Relaxed surfaces of Ta5Mo2W2B2 (Cmmm)

Miller indices refer to the conventional cell with roughly a = 3.2 Å, b = 31.4 Å, c = 3.2 Å. A slab's termination, or an adsorbate's site, needn't be the most stable one. Unless it was free, the lattice is the bulk crystal's, which may come from another functional.

A (010) slab (2 B, 2 Mo, 5 Ta and 2 W atoms), relaxed in r2SCAN with the first 4 atoms held:
11
Lattice="3.1835 0 0 0 3.2327 0 0 0 28.8401" pbc="T T F"
Ta 1.592 0 12.239
Mo 0 1.616 13.874
W 1.592 0 15.413
Ta 0 1.616 17.028
Ta 0 1.616 7.528
W 1.592 0 9.033
Mo 0 1.616 10.601
Ta 1.592 0 18.83
B 0 1.616 19.612
B 1.592 1.616 20.631
Ta 0 0 21.34

A (111) slab (10 B, 10 Mo, 25 Ta and 10 W atoms), relaxed in r2SCAN:
55
Lattice="4.537 0 0 1.1169 15.7567 0 0 0 25.006" pbc="T T F"
B 1.055 8.679 7.545
Ta 3.298 9.377 7.622
Ta 1.08 11.135 7.616
W 3.383 12.75 7.894
Ta 2.297 0.159 8.044
Mo 1.137 14.256 7.954
Mo 4.558 1.805 8.169
Ta 4.519 4.94 8.229
W 2.279 3.312 8.287
B 4.503 7.472 8.302
Ta 2.227 6.764 8.474
B 3.352 8.457 9.757
Ta 1.095 9.221 9.82
Ta 3.369 10.968 9.916
W 1.123 12.582 10.035
Mo 3.404 14.119 10.145
Ta 0.028 -0.001 10.238
Mo 2.296 1.637 10.346
W 4.561 3.184 10.434
Ta 2.282 4.805 10.529
Ta 4.54 6.567 10.67
B 2.269 7.338 10.752
B 1.137 8.27 12.002
Ta 3.405 9.047 12.066
Ta 1.142 10.807 12.2
W 3.412 12.414 12.305
Mo 1.147 13.953 12.399
Ta 3.42 15.593 12.503
Mo 4.576 1.477 12.607
W 2.311 3.017 12.701
Ta 4.582 4.624 12.806
Ta 2.318 6.384 12.94
B 4.587 7.16 13.004
B 3.455 8.092 14.254
Ta 1.184 8.863 14.336
Ta 3.441 10.625 14.477
W 1.163 12.247 14.572
Mo 3.427 13.793 14.66
Ta 1.158 15.431 14.768
Mo 2.32 1.312 14.861
W 4.601 2.848 14.971
Ta 2.354 4.462 15.09
Ta 4.629 6.209 15.186
B 2.371 6.973 15.249
Ta 3.497 8.666 16.532
B 1.221 7.958 16.704
W 3.444 12.118 16.719
Ta 1.204 10.49 16.777
Mo 1.166 13.625 16.837
Ta 3.427 15.271 16.962
Mo 4.587 1.174 17.052
W 2.341 2.68 17.112
Ta 4.643 4.295 17.39
Ta 2.425 6.053 17.384
B 4.668 6.751 17.461

A (101) slab (18 B, 18 Mo, 45 Ta and 18 W atoms), relaxed in r2SCAN:
99
Lattice="4.537 0 0 0 31.4317 0 0 0 23.973" pbc="T T F"
Ta 3.383 10.903 7.412
Ta 3.383 20.529 7.412
B 3.355 8.441 7.533
Mo 3.44 14.055 7.531
Ta 1.181 15.716 7.517
Mo 3.44 17.377 7.531
B 3.355 22.991 7.533
Ta 1.061 9.14 7.551
W 1.152 12.545 7.571
W 1.152 18.886 7.571
Ta 1.061 22.292 7.551
B 2.257 7.317 8.433
B 2.257 24.115 8.433
Ta 2.275 4.768 8.518
Ta 2.275 26.664 8.518
Ta 0.049 0 8.639
Ta 4.52 6.594 8.622
Ta 4.52 24.837 8.622
Mo 2.312 1.658 8.677
W 0.036 3.16 8.701
W 0.036 28.272 8.701
Mo 2.312 29.773 8.677
B 1.13 8.376 9.741
Ta 3.404 9.151 9.75
Ta 1.142 10.908 9.709
W 3.43 12.533 9.717
Mo 1.173 14.076 9.723
Ta 3.449 15.716 9.711
Mo 1.173 17.355 9.723
W 3.43 18.898 9.717
Ta 1.142 20.524 9.709
Ta 3.404 22.281 9.75
B 1.13 23.055 9.741
Ta 2.318 0 10.844
W 2.313 3.2 10.841
Ta 0.039 4.815 10.832
Ta 2.298 6.574 10.838
B 0.028 7.347 10.848
B 0.028 24.084 10.848
Ta 2.298 24.858 10.838
Ta 0.039 26.616 10.832
W 2.313 28.232 10.841
Mo 0.049 1.638 10.854
Mo 0.049 29.794 10.854
B 3.455 8.364 11.986
Ta 1.186 9.156 11.986
Ta 3.455 10.926 11.986
W 1.186 12.535 11.986
Mo 3.455 14.074 11.986
Ta 1.186 15.716 11.986
Mo 3.455 17.357 11.986
W 1.186 18.897 11.986
Ta 3.455 20.506 11.986
Ta 1.186 22.276 11.986
B 3.455 23.068 11.986
Ta 0.055 0 13.129
Mo 2.324 1.638 13.119
W 0.06 3.2 13.132
Ta 2.334 4.815 13.141
Ta 0.075 6.574 13.135
B 2.344 7.347 13.125
B 2.344 24.084 13.125
Ta 0.075 24.858 13.135
Ta 2.334 26.616 13.141
W 0.06 28.232 13.132
Mo 2.324 29.794 13.119
B 1.243 8.376 14.232
Ta 3.506 9.151 14.223
Mo 1.2 14.076 14.25
Mo 1.2 17.355 14.25
Ta 3.506 22.281 14.223
B 1.243 23.055 14.232
Ta 1.231 10.908 14.264
W 3.48 12.533 14.256
Ta 3.461 15.716 14.262
W 3.48 18.898 14.256
Ta 1.231 20.524 14.264
Ta 2.323 0 15.334
Mo 0.061 1.658 15.296
W 2.337 3.16 15.271
W 2.337 28.272 15.271
Mo 0.061 29.773 15.296
Ta 2.39 6.594 15.351
Ta 2.39 24.837 15.351
Ta 0.098 4.768 15.455
B 0.116 7.317 15.54
B 0.116 24.115 15.54
Ta 0.098 26.664 15.455
B 3.555 8.441 16.44
Ta 1.312 9.14 16.422
W 1.221 12.545 16.402
Mo 3.47 14.055 16.441
Mo 3.47 17.377 16.441
W 1.221 18.886 16.402
Ta 1.312 22.292 16.422
B 3.555 22.991 16.44
Ta 1.192 15.716 16.456
Ta 3.527 10.903 16.56
Ta 3.527 20.529 16.56

A (0 10 1) slab (10 B, 10 Mo, 25 Ta and 10 W atoms), relaxed in r2SCAN:
55
Lattice="3.1835 0 0 -1.5917 22.5442 0 0 0 24.6569" pbc="T T F"
B 0 4.67 7.521
Ta 0 2.173 7.648
Ta 0 22.308 7.7
Ta 0 8.882 7.848
B 1.592 3.956 7.926
Ta 1.592 15.618 7.948
Mo 0 17.907 7.901
W 1.592 20.06 7.933
Ta 1.592 6.368 7.983
W 1.592 11.144 8.03
Mo 0 13.323 7.997
B 0 7.026 9.633
Ta 0 4.584 9.844
Ta 1.592 2.171 9.916
W 1.592 22.416 10
Ta 1.592 17.901 10.138
Mo 0 20.201 10.06
Ta 1.592 8.718 10.237
Ta 0 11.11 10.197
W 1.592 13.412 10.177
Mo 0 15.618 10.179
B 1.592 6.285 10.36
B 0 9.322 11.969
Ta 0 6.904 12.072
W 0 2.203 12.222
Ta 1.592 4.494 12.199
Mo 0 22.532 12.233
Ta 1.592 20.226 12.328
W 1.592 15.705 12.435
Mo 0 17.921 12.424
Ta 0 13.415 12.458
Ta 1.591 11.005 12.585
B 1.592 8.587 12.687
B 0 11.624 14.297
Ta 0 9.19 14.42
Ta 0 0.008 14.519
Mo 1.592 2.29 14.478
W 0 4.497 14.48
Ta 1.592 6.799 14.46
Mo 0 20.252 14.597
Ta 0 15.738 14.741
W 1.592 18.037 14.656
Ta 1.591 13.325 14.813
B 1.592 10.882 15.024
W 0 6.765 16.626
Ta 0 2.291 16.709
Mo 1.592 4.586 16.66
Ta 0 11.541 16.673
B 0 13.953 16.73
W 1.591 20.393 16.724
Mo 1.591 0.002 16.756
Ta 1.592 9.027 16.809
Ta 1.591 15.735 17.009
Ta 0 18.145 16.957
B 1.592 13.239 17.136

A (131) slab (20 B, 20 Mo, 50 Ta and 20 W atoms), relaxed in r2SCAN:
110
Lattice="4.537 0 0 2.1641 32.1598 0 0 0 25.9844" pbc="T T F"
Ta 0.078 0.122 7.73
Mo 2.334 1.686 7.952
Mo 5.682 17.852 7.978
W 4.588 3.121 8.246
B 3.356 8.487 8.213
B 2.172 24.591 8.218
W 3.408 19.242 8.268
Ta 2.287 4.733 8.394
Ta 1.063 9.16 8.388
Ta 5.641 20.818 8.417
Ta 4.417 25.247 8.39
Ta 3.381 10.89 8.609
Ta 2.196 27 8.641
B 2.268 7.188 8.806
B 5.628 23.281 8.793
Ta 4.53 6.462 8.87
Ta 3.351 22.571 8.873
W 1.144 12.469 9.109
W 4.492 28.553 9.114
Mo 3.43 13.937 9.358
Mo 2.239 30.039 9.385
Ta 4.509 31.635 9.605
Ta 1.161 15.592 9.667
Mo 4.61 1.12 10.048
Mo 3.422 17.196 9.956
W 2.334 2.645 10.342
W 5.684 18.726 10.317
B 1.118 7.959 10.375
B 4.468 24.05 10.384
Ta 3.398 8.705 10.542
Ta 3.403 20.317 10.644
Ta 2.208 24.795 10.55
Ta 4.587 4.24 10.658
Ta 1.133 10.426 10.868
Ta 4.484 26.514 10.888
Ta 2.306 5.957 11.026
Ta 5.655 22.047 11.022
B 4.571 6.711 11.208
W 3.419 12.01 11.2
B 3.385 22.797 11.206
W 2.231 28.082 11.232
Mo 1.16 13.521 11.519
Mo 4.51 29.581 11.56
Ta 3.435 15.111 11.84
Ta 2.247 31.183 11.904
Mo 2.352 0.636 12.247
Mo 1.167 16.718 12.192
W 3.435 18.229 12.52
W 4.622 2.154 12.571
B 3.442 7.46 12.57
B 2.256 23.543 12.575
Ta 1.172 8.219 12.739
Ta 4.521 24.299 12.743
Ta 2.351 3.738 12.884
Ta 5.701 19.817 12.865
Ta 3.443 9.942 13.1
Ta 2.256 26.023 13.12
Ta 4.621 5.461 13.245
Ta 3.436 21.541 13.241
B 2.351 6.22 13.414
W 1.171 11.526 13.413
B 5.702 22.297 13.41
W 4.522 27.611 13.465
Mo 3.441 13.044 13.738
Mo 2.254 29.122 13.793
Ta 1.173 14.657 14.081
Ta 4.523 30.729 14.145
Mo 3.447 16.259 14.424
Mo 0.096 0.159 14.466
W 2.374 1.67 14.784
B 1.222 6.969 14.776
W 5.726 17.758 14.753
B 4.572 23.043 14.778
Ta 3.487 7.723 14.959
Ta 2.302 23.793 14.962
Ta 4.66 3.254 15.116
Ta 3.473 19.326 15.097
Ta 1.206 9.44 15.326
Ta 4.554 25.523 15.341
Ta 2.395 4.975 15.442
Ta 5.749 21.045 15.434
B 4.675 5.722 15.61
W 3.459 11.036 15.642
B 3.489 21.79 15.601
W 2.273 27.114 15.668
Mo 1.183 12.56 15.937
Mo 4.535 28.644 16.028
Ta 2.259 30.248 16.318
Ta 3.448 14.205 16.379
Mo 1.181 15.802 16.599
Mo 4.527 31.903 16.626
W 0.112 1.211 16.876
W 3.465 17.287 16.87
Ta 1.263 7.219 17.115
Ta 4.606 23.269 17.112
B 3.525 6.493 17.178
B 2.329 22.559 17.192
Ta 5.762 18.84 17.343
Ta 2.412 2.791 17.376
Ta 4.73 4.52 17.597
Ta 3.506 8.947 17.59
Ta 3.54 20.593 17.595
Ta 2.316 25.022 17.568
W 1.205 10.559 17.738
W 4.549 26.598 17.717
B 2.437 5.194 17.771
B 5.786 21.249 17.766
Mo 3.459 11.995 18.033
Mo 2.275 27.988 18.007
Ta 1.178 13.558 18.255

A (170) slab (8 B, 8 Mo, 20 Ta and 8 W atoms), relaxed in r2SCAN:
44
Lattice="3.2327 0 0 0 19.2648 0 0 0 25.4854" pbc="T T F"
Ta 0 18.201 7.6
Ta 1.616 15.874 7.738
W 0 13.634 8.247
B 1.616 0.26 8.553
Mo 1.616 11.502 8.592
Ta 0 9.245 8.933
Mo 1.616 7.013 9.277
B 1.616 17.886 9.266
W 0 4.895 9.666
Ta 1.616 2.621 9.794
Ta 0 16.389 10.071
Ta 0 0.201 10.201
Ta 1.616 14.037 10.355
W 0 11.791 10.745
Mo 1.616 9.634 11.139
B 1.616 17.875 11.106
Ta 0 7.395 11.458
Mo 1.616 5.118 11.775
B 1.616 16.109 11.822
W 0 2.937 12.084
Ta 1.616 0.717 12.513
Ta 0 14.549 12.664
Ta 0 17.604 12.822
Ta 1.616 12.171 12.972
W 0 9.952 13.401
Mo 1.616 7.771 13.711
B 1.616 16.044 13.663
Ta 0 5.493 14.027
Mo 1.616 3.254 14.346
B 1.616 14.278 14.379
W 0 1.098 14.74
Ta 1.616 18.117 15.13
Ta 0 12.687 15.284
Ta 0 15.765 15.414
Ta 1.616 10.268 15.691
W 0 7.993 15.819
Mo 1.616 5.876 16.208
B 1.616 14.267 16.219
Ta 0 3.643 16.553
Mo 1.616 1.386 16.893
B 1.616 12.628 16.932
W 0 18.519 17.238
Ta 1.616 16.279 17.747
Ta 0 13.953 17.886

A (151) slab (10 B, 10 Mo, 25 Ta and 10 W atoms), relaxed in r2SCAN with the first 21 atoms held:
55
Lattice="4.537 0 0 1.0473 16.7076 0 0 0 25.4174" pbc="T T F"
W 2.164 5.295 11.018
W 0.978 15.262 10.998
Mo 2.199 0.001 11.52
Ta 4.433 6.814 11.567
B 1.012 10.573 11.717
Ta 3.281 11.302 11.98
Ta 4.467 1.54 12.075
Ta 2.164 8.485 12.169
B 4.433 9.214 12.432
Mo 2.199 3.078 12.63
Ta 1.012 12.973 12.583
W 3.281 14.492 13.131
W 4.467 4.525 13.152
Ta 2.199 6.044 13.7
Mo 1.012 15.939 13.653
B 3.316 9.803 13.851
Ta 1.047 10.533 14.114
Ta 2.234 0.77 14.208
Ta 4.467 7.715 14.303
B 2.199 8.444 14.566
Ta 3.316 12.203 14.717
B 0.869 12.195 7.584
Ta 3.146 12.842 7.833
Ta 2.041 10.148 8.002
Ta 4.454 3.141 8.07
B 4.33 10.903 8.185
Ta 0.925 14.538 8.287
Mo 2.173 4.679 8.512
W 4.419 6.06 8.983
W 3.228 16.01 8.95
Mo 4.461 0.73 9.43
Ta 2.139 7.616 9.408
B 3.23 11.384 9.631
Ta 2.186 2.281 9.858
Ta 0.969 12.116 9.916
Ta 4.394 9.267 9.957
B 2.123 10.006 10.285
Mo 4.449 3.841 10.506
Ta 3.23 13.762 10.453
Mo 4.489 2.303 14.764
W 2.218 3.767 15.286
W 1.033 13.706 15.254
Mo 3.293 15.172 15.805
Ta 4.494 5.322 15.985
B 1.07 9.045 16.174
Ta 3.348 9.762 16.199
Ta 5.553 16.671 16.306
Ta 2.257 7.013 16.406
B 4.498 7.712 16.613
Mo 2.228 1.527 16.813
Ta 1.068 11.41 16.879
W 3.311 12.934 17.225
W 4.488 2.873 17.25
Mo 1.027 14.27 17.7
Ta 2.227 4.387 17.768

A (130) slab (8 B, 8 Mo, 20 Ta and 8 W atoms), relaxed in r2SCAN:
44
Lattice="3.2327 0 0 0 16.4253 0 0 0 26.3128" pbc="T T F"
Ta 0 9.1 7.593
Mo 1.616 3.89 7.754
W 0 15.205 7.879
B 1.616 10.638 8.109
Ta 1.616 6.911 8.381
Ta 0 1.913 8.568
Ta 1.616 13.226 8.603
B 1.616 9.276 9.269
W 0 4.894 9.523
Mo 1.616 16.251 9.611
Ta 0 11.079 9.697
Ta 0 8.113 10.51
Mo 1.616 2.949 10.617
W 0 14.3 10.696
B 1.616 9.843 11.042
Ta 1.616 5.968 11.516
Ta 0 0.925 11.639
Ta 1.616 12.31 11.741
B 1.616 8.41 12.26
W 0 3.968 12.574
Mo 1.616 15.33 12.659
Ta 0 10.149 12.754
Ta 0 7.201 13.559
Mo 1.616 2.021 13.654
W 0 13.383 13.738
B 1.616 8.94 14.053
Ta 1.616 5.041 14.572
Ta 0 0.001 14.674
Ta 1.616 11.383 14.797
B 1.616 7.508 15.27
W 0 3.05 15.617
Mo 1.616 14.401 15.696
Ta 0 9.237 15.803
Ta 0 6.272 16.615
Mo 1.616 1.1 16.702
W 0 12.457 16.789
B 1.616 8.074 17.043
Ta 1.616 4.125 17.709
Ta 0 15.437 17.744
Ta 1.616 10.44 17.932
B 1.616 6.713 18.204
W 0 2.145 18.434
Mo 1.616 13.461 18.558
Ta 0 8.25 18.719

A (110) slab (8 B, 8 Mo, 20 Ta and 8 W atoms), relaxed in r2SCAN:
44
Lattice="3.2327 0 0 0 15.7962 0 0 0 27.2394" pbc="T T F"
Mo 1.616 1.918 7.623
Ta 1.616 4.753 7.825
B 1.616 7.502 8.187
Ta 0 9.106 8.28
W 0 12.623 8.746
Ta 0 0.095 8.804
W 0 3.168 9.262
Ta 0 6.475 9.495
B 1.616 8.281 9.783
Ta 1.616 10.834 9.879
Mo 1.616 14.014 10.202
Mo 1.616 1.45 10.66
Ta 1.616 4.593 10.979
B 1.616 7.112 11.214
Ta 0 8.918 11.358
W 0 12.301 11.697
Ta 0 15.466 12.029
W 0 2.823 12.402
Ta 0 6.203 12.713
B 1.616 7.998 12.887
Ta 1.616 10.548 13.097
Mo 1.616 13.694 13.414
Mo 1.616 1.14 13.825
Ta 1.616 4.286 14.142
B 1.616 6.836 14.353
Ta 0 8.631 14.527
W 0 12.01 14.838
Ta 0 15.164 15.21
W 0 2.533 15.542
Ta 0 5.916 15.881
B 1.616 7.722 16.025
Ta 1.616 10.241 16.26
Mo 1.616 13.384 16.579
Mo 1.616 0.82 17.038
Ta 1.616 4 17.361
B 1.616 6.553 17.456
Ta 0 8.359 17.744
W 0 11.666 17.977
Ta 0 14.739 18.436
W 0 2.211 18.493
Ta 0 5.728 18.959
B 1.616 7.332 19.052
Ta 1.616 10.081 19.414
Mo 1.616 12.916 19.616

A (150) slab (8 B, 8 Mo, 20 Ta and 8 W atoms), relaxed in r2SCAN with the first 18 atoms held:
44
Lattice="3.2327 0 0 0 17.6161 0 0 0 26.8156" pbc="T T F"
Ta 0 8.733 11.097
Ta 1.616 6.43 11.715
Mo 1.616 16.876 11.652
B 1.616 10.349 11.915
W 0 4.27 12.405
W 0 14.785 12.378
B 1.616 8.706 12.867
Mo 1.616 2.178 13.13
Ta 1.616 12.625 13.068
Ta 0 10.321 13.686
Ta 0 0 13.811
Ta 0 7.295 13.937
Mo 1.616 15.438 14.492
Ta 1.616 4.992 14.555
B 1.616 8.911 14.755
W 0 2.831 15.245
W 0 13.347 15.218
B 1.616 7.267 15.707
Mo 1.616 5.062 7.691
Ta 0 2.909 8.2
Ta 0 10.241 8.406
Ta 1.616 7.939 8.782
Mo 1.616 0.738 8.879
B 1.616 11.661 9.195
W 0 5.738 9.568
W 0 16.311 9.62
B 1.616 10.106 10.086
Ta 1.616 14.112 10.103
Mo 1.616 3.611 10.314
Ta 0 11.807 10.838
Ta 0 1.446 10.975
Ta 1.616 11.172 15.907
Mo 1.616 0.727 15.976
Ta 0 8.883 16.514
Ta 0 16.119 16.679
Ta 0 5.828 16.802
Mo 1.616 13.924 17.304
Ta 1.616 3.522 17.498
B 1.616 7.517 17.527
W 0 1.449 17.871
W 0 11.857 17.95
B 1.616 5.993 18.451
Ta 1.616 9.723 18.749
Ta 0 7.43 19.213

A (061) slab (8 B, 8 Mo, 20 Ta and 8 W atoms), relaxed in r2SCAN with the first 16 atoms held:
44
Lattice="3.1835 0 0 -1.5917 18.4672 0 0 0 25.7244" pbc="T T F"
B 1.592 5.398 10.99
Mo 0 17.313 11.234
Ta 1.592 7.788 11.414
W 0 1.003 11.802
Ta 0 10.148 11.857
Ta 1.592 3.227 12.329
W 1.592 12.371 12.384
Ta 0 5.587 12.772
Mo 0 14.529 12.952
B 0 7.977 13.197
Ta 1.592 16.77 13.469
B 1.592 7.095 13.741
Mo 1.592 0.543 13.985
Ta 1.592 9.485 14.165
W 0 2.701 14.553
Ta 0 11.845 14.608
Mo -0.001 11.271 7.695
B 0 4.555 7.919
Ta 1.592 13.406 8.055
B 1.592 3.846 8.309
Mo 0 15.627 8.582
Ta 1.592 6.08 8.652
Ta 0 8.496 9.077
W 1.592 17.713 9.143
Ta 1.592 1.434 9.505
W 1.592 10.7 9.662
Ta 0 3.816 10.048
Mo 0 12.867 10.245
B 0 6.276 10.422
Ta 1.592 15.085 10.745
Ta 1.592 4.948 15.073
W 1.592 14.055 15.105
Ta 0 7.307 15.523
Mo 0 16.224 15.663
B 0 9.69 15.949
Ta 0 0.046 16.239
B 1.592 8.795 16.486
Mo 1.591 2.299 16.677
Ta 1.592 11.182 16.914
W 0 4.431 17.176
Ta 0 13.579 17.391
W 1.593 15.663 17.616
Ta 1.592 6.664 17.811
Ta 0 8.982 18.168

A (041) slab (8 B, 8 Mo, 20 Ta and 8 W atoms), relaxed in r2SCAN with the first 16 atoms held:
44
Lattice="3.1835 0 0 -1.5917 16.9938 0 0 0 26.768" pbc="T T F"
Ta 1.592 6.274 11.32
Ta 0 1.23 11.647
Ta 0 13.18 11.974
Ta 0 8.531 12.139
Mo 1.592 3.357 12.52
B 0 10.821 12.945
W 1.592 15.289 12.854
B 1.592 9.863 13.339
W 0 5.395 13.429
Mo 1.592 0.332 13.764
Ta 1.592 12.153 14.145
Ta 1.592 7.504 14.309
Ta 0 2.46 14.637
Ta 0 14.41 14.964
Ta 0 9.761 15.129
Mo 1.592 4.587 15.509
W 0 3.009 7.732
Mo 0 14.882 8.016
Ta 1.592 5.022 8.296
Ta 1.592 9.646 8.26
Ta 1.592 16.93 8.653
Ta 0 11.889 8.911
Ta 0 7.311 9.154
Mo 1.592 2.131 9.559
W 1.592 14.043 9.882
B 0 9.604 9.952
B 1.592 8.623 10.35
W 0 4.181 10.472
Mo 0 16.102 10.796
Ta 1.592 10.915 11.146
W 1.592 16.519 15.832
B 0 12.036 15.96
W 0 6.617 16.396
B 1.592 11.088 16.361
Mo 1.592 1.576 16.731
Ta 1.592 13.451 17.13
Ta 1.592 8.68 17.328
Ta 0 3.735 17.637
Ta 0 15.704 18.007
Ta 0 11 18.144
Mo 1.592 5.763 18.295
W 0 0.713 18.604
B 0 13.154 18.853
B 1.592 12.391 19.118
